Relaxed surfaces of Pt2Si (I4/mmm)

Miller indices refer to the conventional cell with roughly a = 3.9 Å, c = 5.9 Å. A slab's termination, or an adsorbate's site, needn't be the most stable one. Unless it was free, the lattice is the bulk crystal's, which may come from another functional.

A (101) slab (10 Pt and 5 Si atoms), relaxed in r2SCAN:
15
Lattice="3.9452 0 0 -1.9726 3.5704 0 0 0 29.018" pbc="T T F"
Pt 0 0.408 7.366
Si 1.973 1.617 7.885
Pt 0 2.781 8.804
Pt 1.973 1.583 10.399
Si 0 2.799 11.235
Pt 0 0.452 12.041
Pt 0 2.926 13.687
Si 0 0.602 14.509
Pt 1.973 1.848 15.331
Pt 0 0.752 16.977
Si 1.973 1.975 17.783
Pt 0 3.191 18.619
Pt 1.973 1.993 20.214
Si 0 3.157 21.132
Pt 0 0.796 21.652

A (112) slab (16 Pt and 8 Si atoms), relaxed in r2SCAN:
24
Lattice="4.0791 0 0 0 5.5794 0 0 0 28.4671" pbc="T T F"
Si 0.418 0 7.133
Pt 2.458 1.346 7.253
Pt 2.458 4.234 7.253
Si 2.464 2.79 9.148
Pt 0.424 1.404 9.211
Pt 0.424 4.175 9.211
Si 0.436 0 11.185
Pt 2.475 1.397 11.216
Pt 2.475 4.182 11.216
Pt 0.452 1.396 13.229
Si 2.492 2.79 13.224
Pt 0.452 4.183 13.229
Si 0.47 0 15.243
Pt 2.509 1.393 15.238
Pt 2.509 4.186 15.238
Pt 0.486 1.393 17.251
Si 2.525 2.79 17.283
Pt 0.486 4.187 17.251
Si 0.497 0 19.319
Pt 2.538 1.386 19.256
Pt 2.538 4.194 19.256
Pt 0.504 1.444 21.214
Pt 0.504 4.135 21.214
Si 2.543 2.79 21.335

A (001) slab (20 Pt and 10 Si atoms), relaxed in r2SCAN:
30
Lattice="5.5794 0 0 0 5.5794 0 0 0 29.1001" pbc="T T F"
Si 0 0 7.468
Pt 1.425 1.424 8.659
Pt 4.154 1.424 8.659
Pt 1.425 4.155 8.659
Pt 4.154 4.155 8.659
Si 2.79 0 10.068
Si 0 2.79 10.066
Pt 1.395 1.394 11.605
Pt 4.184 1.394 11.605
Pt 1.395 4.185 11.605
Pt 4.184 4.185 11.605
Si 0 0 13.068
Si 2.79 2.79 13.062
Pt 1.396 1.395 14.55
Pt 4.183 1.395 14.55
Pt 1.396 4.185 14.55
Pt 4.183 4.185 14.55
Si 2.79 0 16.039
Si 0 2.79 16.033
Pt 1.395 1.395 17.495
Pt 4.184 1.395 17.495
Pt 1.395 4.184 17.495
Pt 4.184 4.184 17.495
Si 0 0 19.034
Si 2.79 2.79 19.032
Pt 1.425 1.365 20.441
Pt 4.154 1.365 20.441
Pt 1.425 4.214 20.441
Pt 4.154 4.214 20.441
Si 0 2.79 21.632

A (110) slab (24 Pt and 12 Si atoms), relaxed in r2SCAN:
36
Lattice="5.5794 0 0 0 5.952 0 0 0 30.9582" pbc="T T F"
Si 0 0 7.41
Pt 1.428 1.521 8.457
Pt 4.151 1.521 8.457
Pt 1.428 4.431 8.457
Pt 4.151 4.431 8.457
Si 2.79 0 9.809
Si 0 2.976 9.787
Pt 1.395 1.495 11.28
Pt 4.184 1.495 11.28
Pt 1.395 4.457 11.28
Pt 4.184 4.457 11.28
Si 0 0 12.656
Si 2.79 2.976 12.667
Pt 1.394 1.486 14.081
Pt 4.186 1.486 14.081
Pt 1.394 4.466 14.081
Pt 4.186 4.466 14.081
Si 2.79 0 15.481
Si 0 2.976 15.477
Pt 1.396 1.49 16.877
Pt 4.184 1.49 16.877
Pt 1.396 4.462 16.877
Pt 4.184 4.462 16.877
Si 0 0 18.292
Si 2.79 2.976 18.303
Pt 1.394 1.481 19.678
Pt 4.185 1.481 19.678
Pt 1.394 4.471 19.678
Pt 4.185 4.471 19.678
Si 0 2.976 21.149
Si 2.79 0 21.171
Pt 1.362 1.455 22.501
Pt 4.218 1.455 22.501
Pt 1.362 4.497 22.501
Pt 4.218 4.497 22.501
Si 2.79 2.976 23.548

A (314) slab (22 Pt and 11 Si atoms), relaxed in r2SCAN:
33
Lattice="4.0791 0 0 -0.2634 11.8781 0 0 0 24.7363" pbc="T T F"
Pt 0.471 0.655 7.389
Si 2.494 1.958 7.621
Pt 0.429 3.214 8.179
Pt 2.306 9.163 8.34
Si 0.252 10.417 8.498
Pt 0.335 5.815 9.139
Pt 2.259 11.775 9.073
Si 2.355 7.057 9.428
Pt 2.457 2.525 10.034
Pt 0.283 8.398 10.024
Si 0.39 3.825 10.472
Pt 0.219 11.062 10.927
Pt 2.399 5.129 10.974
Si 2.498 0.503 11.407
Pt 0.434 1.825 11.898
Pt 2.324 7.763 11.875
Si 0.263 9.088 12.368
Pt 0.357 4.474 12.839
Pt 2.282 10.414 12.861
Si 2.371 5.795 13.329
Pt 2.471 1.169 13.763
Pt 0.308 7.114 13.81
Si 0.4 2.474 14.264
Pt 2.412 3.773 14.702
Pt 0.244 9.778 14.713
Si 2.251 11.119 15.308
Pt 0.455 0.484 15.597
Pt 2.346 6.402 15.663
Si 0.275 7.759 16.238
Pt 2.3 9.013 16.396
Pt 0.361 3.084 16.557
Si 2.375 4.34 17.116
Pt 0.319 5.643 17.347

A (213) slab (20 Pt and 10 Si atoms), relaxed in r2SCAN:
30
Lattice="4.0791 0 0 1.9079 8.613 0 0 0 26.7452" pbc="T T F"
Pt 0.524 0.946 7.385
Si 2.552 2.264 7.498
Pt 4.577 3.569 7.908
Pt 4.512 6.278 8.57
Si 2.46 7.563 8.684
Pt 2.572 0.334 9.138
Pt 2.53 3.079 9.833
Si 4.549 4.428 10.11
Pt 2.488 5.776 10.448
Pt 2.44 8.491 11.057
Si 2.558 1.233 11.389
Pt 4.583 2.591 11.771
Pt 4.531 5.321 12.393
Si 2.474 6.684 12.702
Pt 4.496 8.043 13.034
Pt 2.544 2.144 13.711
Si 4.566 3.503 14.043
Pt 2.509 4.866 14.352
Pt 2.458 7.596 14.974
Si 2.574 0.341 15.356
Pt 0.521 1.696 15.688
Pt 4.552 4.411 16.297
Si 2.491 5.759 16.635
Pt 4.511 7.107 16.912
Pt 2.561 1.24 17.607
Si 4.581 2.624 18.061
Pt 2.528 3.909 18.175
Pt 2.464 6.618 18.837
Si 4.488 7.923 19.247
Pt 0.53 0.628 19.361

A (201) slab (22 Pt and 11 Si atoms), relaxed in r2SCAN:
33
Lattice="3.9452 0 0 0 12.5408 0 0 0 24.5185" pbc="T T F"
Pt 1.973 4.805 7.349
Si 0 6.122 7.561
Pt 1.973 7.445 8.073
Pt 0 1.247 8.302
Si 1.973 2.575 8.389
Pt 0 3.929 9.012
Pt 1.973 10.166 9.055
Si 0 11.518 9.292
Pt 1.973 0.307 9.917
Pt 0 6.625 9.978
Si 1.973 8.017 10.356
Pt 1.973 3.064 10.85
Pt 0 9.378 10.829
Si 0 4.457 11.346
Pt 1.973 5.856 11.809
Pt 0 12.102 11.766
Si 1.973 0.963 12.259
Pt 1.973 8.611 12.71
Pt 0 2.365 12.752
Si 0 10.01 13.173
Pt 0 5.089 13.69
Pt 1.973 11.403 13.669
Si 1.973 6.45 14.163
Pt 0 7.842 14.54
Pt 1.973 1.619 14.602
Si 0 2.949 15.226
Pt 1.973 4.301 15.463
Pt 0 10.538 15.507
Si 1.973 11.892 16.129
Pt 0 0.68 16.217
Pt 1.973 7.023 16.445
Si 0 8.345 16.957
Pt 1.973 9.663 17.169

A (114) slab (20 Pt and 10 Si atoms), relaxed in r2SCAN:
30
Lattice="5.5794 0 0 2.7897 6.3235 0 0 0 27.3492" pbc="T T F"
Pt 3.316 3.299 7.948
Si 2.987 5.568 7.905
Pt 4.239 0.875 8.482
Pt 1.483 1.137 8.468
Si 5.486 2.881 8.978
Pt 6.982 4.7 9.676
Pt 4.235 4.9 9.922
Si 2.867 0.433 10.383
Pt 1.397 2.326 11.084
Pt 4.202 2.354 11.099
Si 2.755 4.246 11.722
Pt 4.203 6.18 12.396
Pt 6.984 6.162 12.364
Si 5.575 1.761 13.019
Pt 4.183 3.677 13.68
Pt 6.976 3.666 13.669
Si 5.583 5.581 14.33
Pt 1.377 1.162 14.953
Pt 4.175 1.181 14.985
Si 2.824 3.097 15.627
Pt 4.182 5.017 16.265
Pt 6.957 4.989 16.25
Si 5.502 0.586 16.966
Pt 1.344 2.443 17.427
Pt 4.177 2.642 17.673
Si 5.673 4.462 18.371
Pt 4.13 0.144 18.867
Pt 4.097 6.206 18.882
Si 2.593 1.775 19.444
Pt 2.263 4.044 19.401

A (301) slab (20 Pt and 10 Si atoms), relaxed in r2SCAN:
30
Lattice="3.9452 0 0 -1.9726 9.1434 0 0 0 26.419" pbc="T T F"
Pt 1.973 4.801 7.312
Si 0 6.128 7.409
Pt 1.973 7.503 7.793
Pt 0 1.276 8.485
Si 1.973 2.658 8.557
Pt 0 4.053 9.031
Pt 0 6.943 9.735
Si 1.973 8.403 9.979
Pt 1.973 0.664 10.302
Pt 1.973 3.515 10.934
Si 0 4.979 11.279
Pt 1.973 6.427 11.617
Pt 0 0.181 12.241
Si 1.973 1.637 12.556
Pt 0 3.084 12.874
Pt 0 5.986 13.545
Si 1.973 7.434 13.863
Pt 0 8.889 14.178
Pt 1.973 2.643 14.803
Si 0 4.091 15.14
Pt 1.973 5.556 15.485
Pt 1.973 8.406 16.117
Si 1.973 0.668 16.44
Pt 0 2.128 16.684
Pt 0 5.017 17.388
Si 1.973 6.412 17.862
Pt 0 7.794 17.934
Pt 1.973 1.568 18.626
Si 0 2.942 19.01
Pt 1.973 4.269 19.107
